Relaxed point defects in Al2SiO5 (P-1)

Each is one defect in a periodic cell, named by the atoms that it adds and removes. Nearby atoms may have rearranged, and its site needn't be the most stable one. Unless it was free, the lattice is the bulk crystal's, which may come from another functional.

One interstitial Fe atom (Al24FeO60Si12, charge +2, atomic moments summing to 3.9 μB), loosely relaxed in r2SCAN:
97
Lattice="5.5683 -2.2045 -7.5353 6.9454 6.9929 -0.0011 4.2025 -4.787 7.5352" pbc="T T T"
O 6.334 -2.627 -6.378
O 10.396 1.774 -5.528
Al 9.038 0.46 -5.268
Al 6.287 0.748 -5.345
O 7.505 -0.664 -5.161
Si 10.337 3.301 -5.095
O 4.973 -0.483 -4.742
Al 6.294 -2.067 -4.622
Fe 10.296 5.47 -4.307
O 11.657 3.815 -4.213
O 7.723 -3.135 -4.101
O 9.067 3.782 -4.113
O 9.011 0.921 -3.439
O 6.398 1.032 -3.395
O 11.917 0.993 -3.379
Al 10.508 -0.173 -2.912
Al 5.048 -0.035 -2.873
O 6.144 -1.66 -2.797
O 11.746 -1.668 -2.784
Si 7.736 1.299 -2.504
Si 13.268 1.301 -2.525
O 3.589 -1.577 -2.377
O 9.184 -1.555 -2.381
Al 7.682 -2.751 -2.265
Al 4.9 -2.943 -2.161
Al 10.454 -2.925 -2.234
Al 8.97 4.161 -2.184
O 13.246 2.896 -2.086
O 7.657 2.879 -2.046
O 9.023 -3.996 -1.738
O 4.816 2.994 -1.743
O 10.392 2.994 -1.737
O 4.785 0.426 -1.151
O 10.362 0.418 -1.151
O 2.216 0.431 -1.127
O 7.785 0.428 -1.121
O 13.357 0.444 -1.123
Al 9.117 -0.963 -0.637
Al 14.68 -0.959 -0.647
Al 3.513 -0.943 -0.62
Si 9.019 -5.064 -0.493
O 7.585 -2.122 -0.494
O 13.179 -2.112 -0.498
Si 4.817 1.939 -0.481
Si 10.382 1.917 -0.485
O 8.966 4.871 -0.477
O 10.539 -2.158 -0.406
O 4.946 -2.135 -0.426
O 6.339 4.843 -0.407
O 10.351 -4.838 0.41
O 6.162 2.148 0.398
O 11.721 2.172 0.405
O 7.724 -4.866 0.506
Si 6.284 -1.883 0.455
Si 11.882 -1.931 0.47
O 3.516 2.1 0.482
O 9.091 2.13 0.48
Si 7.668 5.059 0.501
Al 2.006 0.958 0.608
Al 7.59 0.964 0.613
Al 13.114 0.98 0.566
O 14.472 -0.48 1.125
O 3.336 -0.441 1.107
O 6.336 -0.403 1.133
O 8.917 -0.419 1.09
O 11.91 -0.418 1.146
O 6.262 -2.959 1.715
O 11.909 -2.997 1.728
O 7.656 3.99 1.749
O 9.071 -2.846 2.026
O 3.435 -2.899 2.063
Al 7.69 -3.983 2.164
Al 6.264 2.861 2.219
Al 11.782 2.949 2.228
O 13.069 1.56 2.341
Al 9.022 2.741 2.264
O 7.528 1.529 2.372
Si 3.437 -1.31 2.497
Si 8.993 -1.259 2.485
O 4.962 1.62 2.783
O 10.528 1.653 2.772
Al 6.2 0.141 2.909
Al 11.652 0.12 2.891
O 4.784 -1.014 3.356
O 10.324 -1.01 3.372
O 7.703 -0.938 3.412
O 7.622 -3.85 4.072
O 8.991 3.123 4.1
O 4.992 -3.816 4.158
Al 10.489 2.049 4.622
O 11.762 0.509 4.728
Si 6.328 -3.47 5.025
O 9.197 0.654 5.146
Al 10.439 -0.723 5.323
Al 7.661 -0.534 5.259
O 6.304 -1.891 5.462
O 10.356 2.625 6.39

One interstitial Fe atom (Al24FeO60Si12, charge +4, atomic moments summing to 3.9 μB), loosely relaxed in r2SCAN:
97
Lattice="5.5683 -2.2045 -7.5353 6.9454 6.9929 -0.0011 4.2025 -4.787 7.5352" pbc="T T T"
O 6.379 -2.629 -6.378
Al 9.105 0.768 -5.485
O 10.441 1.922 -5.464
O 7.518 -0.619 -5.219
Si 10.345 3.522 -5.043
O 4.966 -0.538 -4.784
Al 5.964 -2.086 -4.707
O 10.406 -0.539 -4.668
O 7.872 -2.945 -4.095
O 9.065 3.841 -4.115
O 11.687 3.762 -4.148
Fe 8.436 -1.123 -3.82
O 8.849 0.737 -3.458
O 6.335 0.977 -3.387
O 11.981 1.031 -3.405
O 6.295 -1.672 -2.869
Al 4.877 -0.126 -2.931
O 11.752 -1.663 -2.763
Al 10.768 -0.105 -2.821
Si 13.323 1.277 -2.504
O 3.669 -1.549 -2.411
Si 7.61 1.34 -2.447
O 9.208 -1.581 -2.325
Al 9.042 4.278 -2.283
Al 10.532 -3.003 -2.186
Al 4.856 -2.948 -2.211
Al 7.601 -2.938 -2.07
O 7.689 2.904 -2.071
O 13.227 2.872 -2.084
O 10.378 2.985 -1.764
O 9.052 -4.009 -1.722
O 4.867 2.997 -1.748
O 2.235 0.408 -1.151
O 4.81 0.421 -1.165
O 10.341 0.433 -1.16
O 7.768 0.429 -1.103
O 13.357 0.428 -1.118
Al 3.574 -0.964 -0.656
Al 14.711 -0.966 -0.625
Si 9.037 -5.099 -0.464
O 7.629 -2.114 -0.458
O 13.188 -2.128 -0.481
Al 9.121 -0.926 -0.538
Si 4.838 1.926 -0.514
Si 10.379 1.955 -0.477
O 9.018 4.876 -0.498
O 5.011 -2.152 -0.447
O 10.532 -2.14 -0.431
O 6.369 4.831 -0.399
O 10.385 -4.841 0.422
O 6.134 2.157 0.444
O 11.728 2.168 0.39
O 7.73 -4.856 0.472
Si 6.31 -1.922 0.505
Si 11.88 -1.879 0.452
Al 2.021 0.936 0.527
O 3.52 2.122 0.451
O 9.078 2.122 0.489
Si 7.718 5.049 0.468
Al 7.574 0.97 0.644
Al 13.158 0.973 0.613
O 3.383 -0.426 1.096
O 8.913 -0.401 1.143
O 11.913 -0.399 1.129
O 14.508 -0.421 1.104
O 6.339 -0.417 1.159
O 6.284 -2.991 1.743
O 11.859 -2.968 1.712
O 7.724 4.016 1.753
O 8.997 -2.868 2.047
O 3.466 -2.911 2.055
Al 7.632 -4.231 2.247
Al 10.388 -3.985 2.19
Al 11.828 2.896 2.223
Al 6.301 2.964 2.197
Al 9.055 2.715 2.273
Si 3.538 -1.352 2.429
O 13.097 1.544 2.365
O 7.475 1.554 2.403
Si 9.013 -1.287 2.522
O 10.533 1.655 2.778
Al 6.285 0.123 2.924
Al 11.776 0.166 2.902
O 4.806 -0.966 3.377
O 10.372 -1.004 3.364
O 7.731 -0.922 3.453
O 7.624 -3.864 4.076
O 9.033 3.155 4.102
O 4.981 -3.776 4.16
Al 10.524 2.044 4.624
O 11.768 0.553 4.748
Si 6.342 -3.497 5.003
O 9.204 0.665 5.161
Al 10.475 -0.691 5.301
Al 7.725 -0.553 5.282
O 6.355 -1.914 5.478
O 10.384 2.616 6.394

One interstitial Fe atom (Al24FeO60Si12, atomic moments summing to 2 μB), loosely relaxed in r2SCAN:
97
Lattice="5.5683 -2.2045 -7.5353 6.9454 6.9929 -0.0011 4.2025 -4.787 7.5352" pbc="T T T"
O 6.361 -2.622 -6.374
O 10.42 1.948 -5.445
Al 9.081 0.581 -5.269
Al 6.328 0.714 -5.317
O 7.587 -0.651 -5.16
Si 10.391 3.596 -5.016
O 10.539 -0.522 -4.758
O 5.146 -0.543 -4.725
Al 6.283 -2.075 -4.594
Fe 3.329 -1.281 -4.302
O 7.748 -3.135 -4.09
O 8.981 3.744 -4.069
O 11.834 3.704 -4.121
O 9.015 0.932 -3.411
O 6.411 1.038 -3.364
O 11.925 0.995 -3.351
Al 10.502 -0.155 -2.912
Al 5.06 -0.091 -2.877
O 6.204 -1.661 -2.737
Si 7.744 1.321 -2.481
Si 13.273 1.311 -2.504
O 9.187 -1.555 -2.376
O 3.625 -1.6 -2.328
Al 4.911 -2.958 -2.207
Al 10.458 -2.925 -2.236
Al 7.687 -2.754 -2.245
Al 8.998 4.206 -2.24
O 7.661 2.893 -2.006
O 13.279 2.891 -2.032
O 9.039 -4.003 -1.738
O 4.829 2.992 -1.748
O 10.393 2.987 -1.738
O 2.245 0.437 -1.113
O 4.815 0.417 -1.136
O 7.792 0.434 -1.101
O 10.355 0.41 -1.147
O 13.341 0.427 -1.132
Al 14.66 -0.981 -0.674
Al 3.541 -0.966 -0.617
Al 9.122 -0.964 -0.628
Si 9.032 -5.081 -0.491
O 13.154 -2.153 -0.532
O 7.612 -2.13 -0.462
Si 4.837 1.936 -0.488
Si 10.384 1.918 -0.493
O 8.968 4.876 -0.485
O 4.97 -2.16 -0.392
O 10.533 -2.181 -0.419
O 6.342 4.845 -0.41
O 10.375 -4.854 0.399
O 6.169 2.165 0.403
O 11.724 2.158 0.377
O 7.731 -4.871 0.487
Si 11.88 -1.953 0.457
Si 6.303 -1.916 0.487
O 3.548 2.129 0.481
O 9.095 2.124 0.484
Si 7.674 5.074 0.491
Al 13.127 0.92 0.592
Al 2.049 0.966 0.631
Al 7.59 0.976 0.626
O 14.416 -0.482 1.001
O 11.853 -0.461 1.118
O 3.361 -0.445 1.107
O 6.347 -0.417 1.146
O 8.92 -0.43 1.101
O 6.291 -3.011 1.735
O 11.908 -3.005 1.719
O 7.685 3.998 1.735
O 9.095 -2.874 2.039
O 3.455 -2.899 2.072
Al 7.736 -4.055 2.181
Al 11.776 2.894 2.214
Al 6.245 2.966 2.242
O 12.866 1.437 2.323
Al 9.018 2.744 2.273
O 7.506 1.559 2.376
Si 3.451 -1.31 2.5
Si 9.007 -1.282 2.491
O 10.459 1.657 2.784
Al 11.704 0.092 2.896
Al 6.209 0.181 2.903
O 4.798 -0.991 3.348
O 10.329 -1.015 3.38
O 7.709 -0.932 3.403
O 7.696 -3.78 4.126
O 8.99 3.144 4.109
O 5.017 -3.83 4.155
Al 10.494 2.04 4.611
O 6.174 0.542 4.741
O 11.717 0.527 4.754
Si 6.356 -3.484 5.024
O 9.177 0.642 5.135
Al 7.659 -0.555 5.244
Al 10.449 -0.719 5.327
O 6.3 -1.893 5.45
O 10.359 2.619 6.369

One interstitial Fe atom (Al24FeO60Si12, charge -2), loosely relaxed in r2SCAN:
97
Lattice="5.5683 -2.2045 -7.5353 6.9454 6.9929 -0.0011 4.2025 -4.787 7.5352" pbc="T T T"
Fe 11.756 4.621 -6.549
O 6.698 -2.524 -6.295
O 10.424 1.899 -5.449
Al 9.08 0.636 -5.272
Al 6.289 0.716 -5.282
O 7.63 -0.519 -5.145
Si 10.637 3.561 -5.066
O 4.972 -0.52 -4.73
Al 6.077 -2.256 -4.569
O 7.738 -3.142 -4.076
O 9.219 3.934 -4.14
O 11.774 3.552 -3.809
O 9.03 0.936 -3.413
O 11.946 0.973 -3.358
O 6.362 0.982 -3.346
Al 4.928 -0.182 -2.892
Al 10.513 -0.138 -2.931
O 6.18 -1.666 -2.755
Si 7.727 1.29 -2.519
Si 13.284 1.325 -2.508
O 9.188 -1.531 -2.39
Al 10.458 -2.899 -2.253
Al 7.668 -2.732 -2.265
O 3.623 -1.536 -2.332
Al 9.037 4.27 -2.284
O 7.71 2.879 -2.173
Al 4.888 -2.937 -2.098
O 13.311 2.888 -1.963
O 9.046 -3.949 -1.744
O 10.358 3.035 -1.658
O 4.793 0.407 -1.153
O 10.358 0.431 -1.16
O 13.344 0.427 -1.161
O 7.8 0.441 -1.114
O 2.242 0.51 -1.086
O 13.112 -2.201 -0.558
Al 14.689 -1.195 -0.613
Al 3.457 -0.963 -0.602
Al 9.118 -0.95 -0.647
O 6.298 4.457 -0.613
Si 9.067 -5.029 -0.507
O 7.601 -2.109 -0.486
Si 4.843 1.929 -0.539
Si 10.372 1.924 -0.478
O 8.843 4.953 -0.51
O 4.964 -2.154 -0.369
O 10.533 -2.141 -0.434
O 10.402 -4.769 0.4
O 6.166 2.098 0.378
O 11.723 2.175 0.384
O 7.762 -4.882 0.484
Si 6.311 -1.922 0.498
Si 11.869 -1.892 0.469
Al 13.113 0.961 0.547
O 9.09 2.1 0.496
O 3.58 2.195 0.457
Si 7.411 5.143 0.462
Al 7.59 0.96 0.623
Al 2.124 1.061 0.676
O 14.08 -0.503 0.974
O 3.5 -0.399 1.114
O 6.362 -0.424 1.149
O 8.905 -0.448 1.081
O 11.746 -0.38 1.101
O 6.315 -3.003 1.735
O 11.883 -2.923 1.742
O 7.673 3.986 1.705
O 3.465 -2.874 2.054
O 9.036 -2.906 2.069
Al 9.023 2.791 2.243
Al 6.259 2.947 2.214
Al 11.812 2.924 2.225
Al 7.67 -4.268 2.268
O 13.079 1.564 2.325
O 7.515 1.548 2.369
Si 3.437 -1.28 2.486
Si 9.01 -1.311 2.467
O 4.979 1.674 2.771
O 10.517 1.687 2.755
Al 11.873 0.13 2.872
Al 6.201 0.185 2.889
O 10.361 -1 3.312
O 4.787 -0.982 3.357
O 7.72 -0.924 3.385
O 7.604 -3.885 4.1
O 8.997 3.155 4.087
O 4.99 -3.807 4.154
Al 10.482 2.027 4.593
O 6.179 0.545 4.727
O 11.74 0.537 4.683
Si 6.325 -3.483 5.026
O 9.175 0.64 5.111
Al 10.459 -0.785 5.191
Al 7.656 -0.566 5.211
O 6.287 -1.884 5.409
O 8.986 -1.867 5.674
O 10.44 2.688 6.325

One interstitial Fe atom (Al24FeO60Si12, charge -1, atomic moments summing to 1.1 μB), loosely relaxed in r2SCAN:
97
Lattice="5.5683 -2.2045 -7.5353 6.9454 6.9929 -0.0011 4.2025 -4.787 7.5352" pbc="T T T"
Fe 11.778 4.65 -6.451
O 6.672 -2.585 -6.273
O 10.428 1.91 -5.437
Al 9.071 0.617 -5.261
Al 6.272 0.719 -5.278
O 7.578 -0.578 -5.13
Si 10.609 3.547 -5.017
O 4.971 -0.527 -4.727
Al 6.216 -2.152 -4.505
O 7.768 -3.134 -4.053
O 9.209 3.924 -4.136
O 11.819 3.615 -3.851
O 9.01 0.934 -3.416
O 11.933 0.984 -3.361
O 6.353 0.992 -3.347
Al 4.919 -0.167 -2.885
Al 10.506 -0.144 -2.927
O 6.206 -1.642 -2.717
Si 7.714 1.302 -2.511
Si 13.279 1.328 -2.524
O 9.194 -1.537 -2.38
Al 10.463 -2.904 -2.253
O 3.63 -1.536 -2.333
Al 9.039 4.272 -2.284
Al 7.685 -2.741 -2.234
Al 4.902 -2.93 -2.107
O 7.695 2.894 -2.144
O 13.311 2.885 -1.969
O 9.052 -3.968 -1.745
O 10.37 3.033 -1.68
O 10.359 0.428 -1.16
O 13.342 0.419 -1.169
O 4.783 0.419 -1.145
O 7.795 0.444 -1.113
O 2.226 0.49 -1.086
Al 14.62 -1.074 -0.73
O 13.112 -2.185 -0.572
Al 3.483 -0.962 -0.603
Al 9.122 -0.948 -0.638
O 6.27 4.623 -0.598
Si 9.045 -5.054 -0.525
O 7.614 -2.119 -0.469
Si 4.834 1.939 -0.525
Si 10.372 1.927 -0.489
O 8.859 4.944 -0.512
O 4.968 -2.152 -0.368
O 10.528 -2.16 -0.425
O 10.371 -4.849 0.409
O 6.165 2.134 0.375
O 11.723 2.166 0.376
O 7.75 -4.905 0.477
Si 6.317 -1.92 0.501
Si 11.871 -1.92 0.462
O 9.087 2.113 0.483
O 3.565 2.184 0.475
Si 7.469 5.128 0.456
Al 13.105 0.949 0.553
Al 7.587 0.967 0.618
Al 2.125 1.027 0.67
O 14.17 -0.527 0.944
O 3.471 -0.401 1.118
O 6.359 -0.417 1.144
O 8.915 -0.44 1.086
O 11.807 -0.406 1.1
O 6.315 -3.008 1.733
O 11.879 -2.965 1.73
O 7.656 3.991 1.694
O 3.463 -2.879 2.05
O 9.032 -2.911 2.061
Al 9.02 2.786 2.231
Al 6.252 2.941 2.217
Al 11.816 2.919 2.209
Al 7.663 -4.265 2.267
O 13.083 1.548 2.321
O 7.511 1.554 2.364
Si 3.453 -1.29 2.493
Si 9.011 -1.312 2.466
O 10.521 1.681 2.737
O 4.967 1.674 2.771
Al 11.854 0.129 2.87
Al 6.208 0.182 2.889
O 10.367 -1.007 3.311
O 4.803 -0.99 3.353
O 7.715 -0.937 3.38
O 7.603 -3.886 4.103
O 8.989 3.157 4.07
O 4.985 -3.812 4.15
Al 10.484 2.027 4.56
O 6.179 0.543 4.725
O 11.741 0.538 4.681
Si 6.319 -3.491 5.026
O 9.158 0.64 5.054
Al 10.452 -0.76 5.206
Al 7.651 -0.579 5.203
O 6.289 -1.894 5.421
O 8.998 -1.842 5.702
O 10.377 2.651 6.306

One interstitial Fe atom (Al24FeO60Si12, charge +1, atomic moments summing to 2.9 μB), loosely relaxed in r2SCAN:
97
Lattice="5.5683 -2.2045 -7.5353 6.9454 6.9929 -0.0011 4.2025 -4.787 7.5352" pbc="T T T"
O 6.345 -2.622 -6.38
O 10.4 1.849 -5.49
Al 9.054 0.507 -5.272
Al 6.306 0.738 -5.336
O 7.553 -0.655 -5.166
Si 10.332 3.418 -5.073
O 5.097 -0.51 -4.733
Al 6.286 -2.05 -4.615
Fe 10.316 5.592 -4.312
O 11.695 3.818 -4.194
O 7.723 -3.131 -4.101
O 9.023 3.775 -4.103
O 9.011 0.927 -3.429
O 6.405 1.043 -3.377
O 11.914 0.996 -3.372
Al 10.499 -0.167 -2.917
Al 5.061 -0.06 -2.87
O 6.169 -1.661 -2.767
O 11.738 -1.666 -2.791
Si 7.741 1.314 -2.493
Si 13.262 1.305 -2.518
O 9.179 -1.558 -2.381
Al 7.674 -2.754 -2.258
O 3.596 -1.578 -2.343
Al 4.89 -2.94 -2.19
Al 10.448 -2.928 -2.238
Al 8.984 4.189 -2.218
O 13.244 2.897 -2.078
O 7.661 2.891 -2.032
O 9.019 -4.002 -1.738
O 4.821 2.993 -1.75
O 10.385 2.99 -1.747
O 10.352 0.413 -1.155
O 2.227 0.437 -1.121
O 4.8 0.423 -1.142
O 7.784 0.43 -1.114
O 13.344 0.438 -1.128
Al 14.669 -0.971 -0.665
Al 3.524 -0.954 -0.616
Al 9.112 -0.966 -0.635
Si 9.018 -5.075 -0.491
O 7.594 -2.132 -0.48
O 13.163 -2.131 -0.52
Si 4.826 1.939 -0.488
Si 10.374 1.918 -0.496
O 8.963 4.872 -0.48
O 4.955 -2.152 -0.409
O 10.529 -2.174 -0.419
O 6.337 4.842 -0.411
O 10.36 -4.844 0.4
O 6.163 2.154 0.4
O 11.713 2.166 0.381
O 7.722 -4.883 0.504
Si 6.292 -1.914 0.475
Si 11.874 -1.945 0.456
O 3.529 2.115 0.476
O 9.085 2.126 0.478
Si 7.666 5.067 0.495
Al 13.106 0.947 0.581
Al 2.023 0.962 0.614
Al 7.587 0.962 0.618
O 14.446 -0.485 1.059
O 3.345 -0.441 1.107
O 6.339 -0.421 1.142
O 8.914 -0.43 1.093
O 11.875 -0.444 1.119
O 6.279 -3.004 1.726
O 11.908 -3.002 1.718
O 7.661 3.995 1.744
O 9.071 -2.868 2.037
O 3.439 -2.899 2.065
Al 7.712 -4.06 2.189
Al 6.251 2.902 2.224
Al 11.772 2.917 2.216
O 12.925 1.479 2.333
Al 9.014 2.742 2.266
O 7.511 1.54 2.372
Si 3.436 -1.31 2.497
Si 8.997 -1.277 2.486
O 4.962 1.643 2.776
O 10.478 1.657 2.776
Al 11.681 0.123 2.882
Al 6.2 0.154 2.905
O 4.783 -1.006 3.353
O 10.329 -1.009 3.367
O 7.704 -0.937 3.407
O 7.651 -3.823 4.099
O 8.983 3.135 4.103
O 4.998 -3.824 4.157
Al 10.484 2.045 4.614
O 11.738 0.52 4.736
Si 6.335 -3.475 5.024
O 9.183 0.649 5.136
Al 7.657 -0.542 5.248
Al 10.442 -0.719 5.316
O 6.298 -1.892 5.454
O 10.352 2.621 6.379

One interstitial Fe atom (Al24FeO60Si12, charge +3, atomic moments summing to 4.8 μB), loosely relaxed in r2SCAN:
97
Lattice="5.5683 -2.2045 -7.5353 6.9454 6.9929 -0.0011 4.2025 -4.787 7.5352" pbc="T T T"
O 6.327 -2.63 -6.373
O 10.404 1.791 -5.524
Al 6.296 0.754 -5.361
Al 9.044 0.461 -5.267
O 7.491 -0.66 -5.155
Si 10.368 3.32 -5.119
O 4.932 -0.545 -4.734
Al 6.303 -2.075 -4.621
O 11.629 3.879 -4.201
Fe 10.249 5.613 -4.172
O 7.718 -3.134 -4.092
O 9.136 3.893 -4.135
O 9.025 0.931 -3.445
O 6.414 1.034 -3.419
O 11.916 0.997 -3.38
Al 10.516 -0.178 -2.911
O 6.138 -1.656 -2.785
Al 5.144 -0.037 -2.826
Si 7.753 1.295 -2.511
Si 13.27 1.294 -2.53
O 3.562 -1.593 -2.354
O 9.187 -1.558 -2.38
Al 7.694 -2.76 -2.258
Al 10.462 -2.931 -2.241
Al 4.905 -2.964 -2.149
O 7.659 2.876 -2.071
O 13.25 2.892 -2.091
Al 8.957 4.138 -2.143
O 4.816 2.983 -1.754
O 9.032 -4.001 -1.743
O 10.389 2.988 -1.733
O 2.211 0.421 -1.123
O 4.778 0.427 -1.146
O 7.777 0.425 -1.13
O 10.364 0.412 -1.148
O 13.362 0.437 -1.129
Al 14.686 -0.957 -0.654
Al 9.124 -0.97 -0.638
Al 3.504 -0.94 -0.591
Si 9.021 -5.069 -0.502
O 7.583 -2.127 -0.491
O 13.192 -2.113 -0.496
Si 4.813 1.947 -0.475
Si 10.383 1.907 -0.478
O 8.967 4.865 -0.46
O 10.548 -2.168 -0.406
O 4.936 -2.13 -0.433
O 6.34 4.84 -0.412
O 10.341 -4.84 0.422
Si 6.276 -1.869 0.445
O 6.161 2.155 0.396
O 11.725 2.168 0.41
O 7.718 -4.861 0.488
Si 11.89 -1.934 0.466
O 3.508 2.103 0.484
O 9.087 2.129 0.477
Si 7.662 5.057 0.508
Al 2 0.957 0.614
Al 7.587 0.965 0.609
Al 13.115 0.969 0.554
O 14.486 -0.45 1.13
O 3.33 -0.43 1.12
O 6.33 -0.395 1.125
O 8.918 -0.426 1.086
O 11.919 -0.418 1.146
O 11.919 -2.989 1.735
O 6.246 -2.946 1.707
O 7.647 3.994 1.759
O 9.075 -2.858 2.037
Al 7.678 -3.946 2.087
O 3.424 -2.894 2.06
Al 6.264 2.855 2.222
Al 11.766 2.962 2.222
O 13.083 1.566 2.34
Al 9.013 2.742 2.261
O 7.528 1.525 2.371
Si 3.434 -1.309 2.505
Si 8.99 -1.259 2.482
O 4.962 1.621 2.782
O 10.53 1.651 2.764
Al 6.199 0.139 2.905
Al 11.62 0.121 2.877
O 4.785 -1.018 3.357
O 7.699 -0.955 3.407
O 10.324 -1.02 3.368
O 7.59 -3.986 4.046
O 4.985 -3.825 4.15
O 8.993 3.12 4.095
Al 10.478 2.048 4.617
O 11.776 0.503 4.717
O 6.183 0.53 4.75
Si 6.312 -3.491 5.028
O 9.202 0.65 5.137
Al 10.435 -0.726 5.32
Al 7.665 -0.534 5.253
O 6.319 -1.912 5.443
O 10.362 2.622 6.387
